ZnInAlSeS3 (P1)

ZnInAlSeS3 was built from ZnInAlS4 (I-4; itself a constructed crystal) by replacing 25% of the S by Se in an ordered pattern.

We optimised the atoms and lattice with plane-wave HSE06 in our DFT code. We then ran the hybrid DD-RSH-CAM (VASP) on the result. For comparison we relaxed it with r2SCAN (our DFT code) and the machine-learned potential PET-OMAD-S.

Computing times, on virtual CPUs of a shared AMD EPYC server
Method | k-points | One run
HSE06 (our DFT code) | 4×4×4 | 2.3 min on 1 CPU
r2SCAN (our DFT code) | 6×6×6 | 2.1 min on 1 CPU
DD-RSH-CAM (VASP) | 4×4×4 | not given
PET-OMAD-S | n/a | under 1 s on 1 CPU
One run is the wall time to compute the 7-atom cell from scratch, at fixed geometry with those k-points, plus any analysis of its bands, orbitals and charges, which differs between methods. One run of DD-RSH-CAM (VASP) leaves out the run for its permittivity. Semilocal runs correct the energies, forces and stresses of HSE06 (our DFT code) for a coarse k-mesh, and a single run's time leaves them out.

The formation energy's elemental references include the S8 molecule. DD-RSH-CAM is a range-separated dielectric-dependent hybrid on PBE, with full exact exchange at short range and a share 1/ε∞ at long range. Its range is here the published mean, and isn't fitted. By the cell's electronic permittivity in r2SCAN, 1/ε∞ is 18.8%.

The crystal is triclinic (P1). Its primitive cell in fractional coordinates:
a, b, c = 6.627, 6.626, 6.54 Å; α, β, γ = 129.53°, 129.49°, 74.27°
Al 0.2574 0.7588 0.5115
Se 0.8949 0.3751 0.9879
S 0.6156 0.6371 0.5225
S 0.3644 0.8829 0.9863
S 0.1191 0.1004 0.4894
Zn 0.0012 0.9937 0.0013
In 0.4974 0.502 0.0011

Al has 3 S at 2.26 and 1 Se at 2.39 Å; Zn has 3 S at 2.36 to 2.37 and 1 Se at 2.48 Å; In has 3 S at 2.48 to 2.49 and 1 Se at 2.58 Å.

Property | Method and value
Band gap (eV) | HSE06 gives 2.97, r2SCAN gives 2.43, DD-RSH-CAM gives 3.53
Formation energy (eV/atom) | HSE06 gives −0.944, r2SCAN gives −0.992, PET-OMAD-S gives −0.793
Volume per atom (Å³) | HSE06 gives 23.80, r2SCAN gives 23.54, PET-OMAD-S gives 22.87
Bulk modulus (GPa) | PET-OMAD-S gives 40
Harmonic-mean electron mass (m_e) | r2SCAN gives 0.240
Shear modulus (GPa) | PET-OMAD-S gives 23
Debye temperature from elasticity (K) | PET-OMAD-S gives 281

In HSE06 the gap is nearly direct.

At 0 K, HSE06 finds no imaginary vibration at the zone centre.